Relaxed point defects in TaReO6 (Pc)

Each is one defect in a periodic cell, named by the atoms that it adds and removes. Nearby atoms may have rearranged, and its site needn't be the most stable one. Unless it was free, the lattice is the bulk crystal's, which may come from another functional.

One interstitial Ag atom (AgO48Re8Ta8), relaxed in r2SCAN with the lattice free:
65
Lattice="7.3936 5.4906 5.4122 -7.3589 5.4473 -5.4155 -7.4425 5.4434 5.4525" pbc="T T T"
O -5.328 5.437 -1.481
O -5.174 8.223 -1.393
O -2.139 5.498 -1.348
O -2.081 8.539 -1.064
O -1.514 2.976 -0.966
O -9.518 8.393 -0.944
O -7.549 6.886 -0.374
Ta -5.55 6.76 -0.189
O -0.11 1.035 -0.038
Ag -3.857 9.502 0.09
O -3.491 6.806 0.308
Re -1.83 1.365 0.378
Re -1.716 6.715 0.417
Re -9.178 6.82 0.425
O -5.694 5.419 1.232
O 1.61 5.44 1.228
O 1.61 8.178 1.223
O -2.165 10.789 1.21
O -12.635 10.854 1.246
O 1.688 2.648 1.308
O -1.488 5.271 1.336
O -5.708 8.164 1.286
O -5.313 10.891 1.25
O -9.561 10.763 1.368
O -1.456 7.905 1.643
O -8.921 7.932 1.745
O -1.589 2.383 1.773
O -3.486 3.982 2.323
Ta 1.867 4.076 2.484
Ta 1.844 9.557 2.467
Ta -5.619 9.532 2.595
O -0.158 9.941 2.561
O -3.484 9.163 2.683
O -7.567 9.874 2.688
O -10.97 9.098 2.755
Re -1.888 4.049 3.142
O -0.102 4.023 3.061
Re -1.827 9.619 3.143
Re -9.282 9.509 3.156
O -5.287 5.465 3.93
O 2.156 5.494 3.937
O 5.345 5.69 3.917
O -2.119 5.533 4.027
O -5.792 8.207 4.025
O 1.571 8.238 3.958
O -5.24 10.883 3.997
O -2.143 11.061 4.037
O -5.281 13.652 3.998
O -1.496 8.506 4.411
O -7.6 12.264 4.98
Ta -5.553 6.776 5.241
Ta 1.834 6.882 5.204
Ta -5.548 12.268 5.24
O -0.179 6.48 5.344
O -3.517 7.193 5.354
O 3.854 7.24 5.381
O -3.567 12.282 5.808
Re -1.871 6.743 5.862
O 1.598 8.137 6.711
O -1.525 10.811 6.706
O -1.601 7.877 7.141
O -3.512 9.539 7.703
Ta 1.872 9.534 7.945
O -0.111 9.572 8.409
Re -1.895 9.65 8.48
